Relaxed structures: Fm-3m Ag(110) on Pnma YAlO3(100)

3 cells of Ag(110) on 1 of YAlO3(100), with [1-1-2] along [001]; the film is strained by +4.1% and +3.4% in the plane and −2.2% along its normal. The learned potential PET-MAD placed the film on the substrate, for up to three pairs of terminations. DFT then relaxed up to 6 Å on each side of the interface, with the rest of the substrate held and the rest of the film rigid, and the same atoms of each slab alone.

The interface (24 Ag, 14 Al, 42 O and 14 Y atoms), relaxed in r2SCAN+rVV10:
94
Lattice="5.168 0 0 0 7.3587 0 0 0 43.2" pbc="T T F"
O 3.519 0.122 6.891
O 3.518 3.56 6.889
Y 2.726 5.521 7.544
O 0.43 1.84 7.612
O 4.953 5.519 7.816
Al 5.046 0.093 7.893
Al 5.045 3.587 7.892
Y 2.62 1.843 7.971
O 1.501 3.975 8.849
O 1.502 7.061 8.85
O 4.131 0.306 9.449
O 4.129 3.371 9.447
Y 0.118 5.519 10.159
O 2.152 1.84 10.338
Al 2.581 0.017 10.448
Al 2.581 3.662 10.449
O 3.006 5.519 10.532
Y 5.117 1.84 10.776
O 1.078 4.005 11.572
O 1.078 7.032 11.572
O 3.65 0.322 12.031
O 3.65 3.357 12.031
Y 2.523 5.519 12.853
O 0.429 1.84 13.018
Al 0 0 13.129
Al 0 3.679 13.129
O 4.739 5.519 13.24
Y 2.645 1.84 13.405
O 1.518 4.001 14.227
O 1.518 7.037 14.227
O 4.102 0.322 14.685
O 4.102 3.357 14.685
Y 0.061 5.519 15.507
O 2.155 1.84 15.672
Al 2.584 0 15.783
Al 2.584 3.679 15.783
O 3.013 5.519 15.894
Y 5.107 1.84 16.059
O 1.066 4.001 16.881
O 1.066 7.037 16.881
O 3.65 0.322 17.339
O 3.65 3.357 17.339
Y 2.523 5.519 18.161
O 0.429 1.84 18.326
Al 0 0 18.437
Al 0 3.679 18.437
O 4.739 5.519 18.548
Y 2.645 1.84 18.713
O 1.535 4 19.52
O 1.531 7.038 19.525
O 4.109 0.319 20.018
O 4.11 3.358 20.017
Y 0.063 5.522 20.775
O 2.171 1.839 21.005
Al 2.592 0 21.113
Al 2.593 3.681 21.108
O 3.028 5.521 21.23
Y 5.085 1.835 21.414
O 1.045 3.988 22.107
O 1.05 7.048 22.129
O 3.66 0.322 22.757
O 3.655 3.362 22.752
Y 2.581 5.528 23.526
O 0.318 1.842 23.717
Al 0.112 3.764 23.65
Al 0.119 7.279 23.687
O 4.75 5.519 23.913
Y 2.526 1.846 24.182
O 1.625 3.867 24.662
O 1.639 7.189 24.694
Ag 4.516 2.008 26.659
Ag 1.039 4.481 26.724
Ag 2.812 6.988 26.671
Ag 1.973 2.053 27.946
Ag 3.664 4.513 27.933
Ag 0.205 6.941 27.957
Ag 4.61 2.078 29.407
Ag 1.113 4.518 29.409
Ag 2.802 6.948 29.397
Ag 2.012 2.068 30.774
Ag 3.692 4.51 30.79
Ag 0.254 6.984 30.787
Ag 4.57 2.073 32.208
Ag 1.124 4.526 32.208
Ag 2.847 6.979 32.208
Ag 1.989 2.078 33.582
Ag 3.712 4.531 33.582
Ag 0.267 6.984 33.582
Ag 4.572 2.076 35.077
Ag 1.127 4.529 35.077
Ag 2.849 6.982 35.077
Ag 1.986 2.076 36.312
Ag 3.708 4.529 36.312
Ag 0.263 6.982 36.312

The slab of Pnma YAlO3(100) alone (14 Al, 42 O and 14 Y atoms), relaxed in r2SCAN+rVV10:
70
Lattice="5.168 0 0 0 7.3587 0 0 0 32" pbc="T T F"
O 3.519 0.122 7.111
O 3.518 3.56 7.109
O 0.43 1.84 7.831
Y 2.726 5.521 7.764
O 4.953 5.519 8.036
Al 5.046 0.093 8.112
Al 5.045 3.587 8.111
Y 2.62 1.843 8.191
O 1.501 3.975 9.069
O 1.502 7.061 9.07
O 4.131 0.306 9.668
O 4.129 3.371 9.666
Y 0.118 5.519 10.379
O 2.152 1.84 10.558
Al 2.581 0.017 10.668
Al 2.581 3.662 10.669
O 3.006 5.519 10.752
Y 5.117 1.84 10.996
O 1.078 4.005 11.791
O 1.078 7.032 11.792
O 3.65 0.322 12.251
O 3.65 3.357 12.251
Y 2.523 5.519 13.072
O 0.429 1.84 13.237
Al 0 0 13.348
Al 0 3.679 13.348
O 4.739 5.519 13.46
Y 2.645 1.84 13.625
O 1.518 4.001 14.446
O 1.518 7.037 14.446
O 4.102 0.322 14.905
O 4.102 3.357 14.905
Y 0.061 5.519 15.726
O 2.155 1.84 15.891
Al 2.584 0 16.003
Al 2.584 3.679 16.003
O 3.013 5.519 16.114
Y 5.107 1.84 16.279
O 1.066 4.001 17.101
O 1.066 7.037 17.101
O 3.65 0.322 17.559
O 3.65 3.357 17.559
Y 2.523 5.519 18.38
O 0.429 1.84 18.546
Al 0 0 18.657
Al 0 3.679 18.657
O 4.739 5.519 18.768
Y 2.645 1.84 18.933
O 1.53 3.995 19.74
O 1.53 7.043 19.74
O 4.099 0.324 20.224
O 4.099 3.356 20.224
Y 0.053 5.519 20.999
O 2.172 1.84 21.27
Al 2.593 3.699 21.33
Al 2.593 7.34 21.33
O 3.019 5.519 21.446
Y 5.059 1.84 21.627
O 1.043 3.985 22.329
O 1.043 7.054 22.329
O 3.674 0.292 22.939
O 3.674 3.388 22.939
Y 2.56 5.52 23.819
Al 0.133 3.776 23.884
Al 0.133 7.263 23.884
O 0.218 1.84 23.963
Y 2.449 1.84 24.233
O 4.749 5.519 24.171
O 1.651 3.798 24.881
O 1.651 7.241 24.881

The strained slab of Fm-3m Ag(110) alone (24 Ag atoms), relaxed in r2SCAN+rVV10:
24
Lattice="5.168 0 0 0 7.3587 0 0 0 23.04" pbc="T T F"
Ag 4.601 2.069 6.702
Ag 1.156 4.522 6.702
Ag 2.878 6.975 6.702
Ag 2.017 2.068 7.935
Ag 3.74 4.521 7.935
Ag 0.294 6.974 7.935
Ag 4.6 2.066 9.431
Ag 1.155 4.519 9.431
Ag 2.878 6.972 9.431
Ag 2.015 2.065 10.787
Ag 3.738 4.518 10.787
Ag 0.293 6.97 10.787
Ag 4.599 2.064 12.23
Ag 1.154 4.517 12.23
Ag 2.877 6.97 12.23
Ag 2.019 2.07 13.604
Ag 3.742 4.523 13.604
Ag 0.296 6.976 13.604
Ag 4.601 2.067 15.099
Ag 1.156 4.52 15.099
Ag 2.879 6.973 15.099
Ag 2.015 2.068 16.334
Ag 3.738 4.521 16.334
Ag 0.293 6.973 16.334
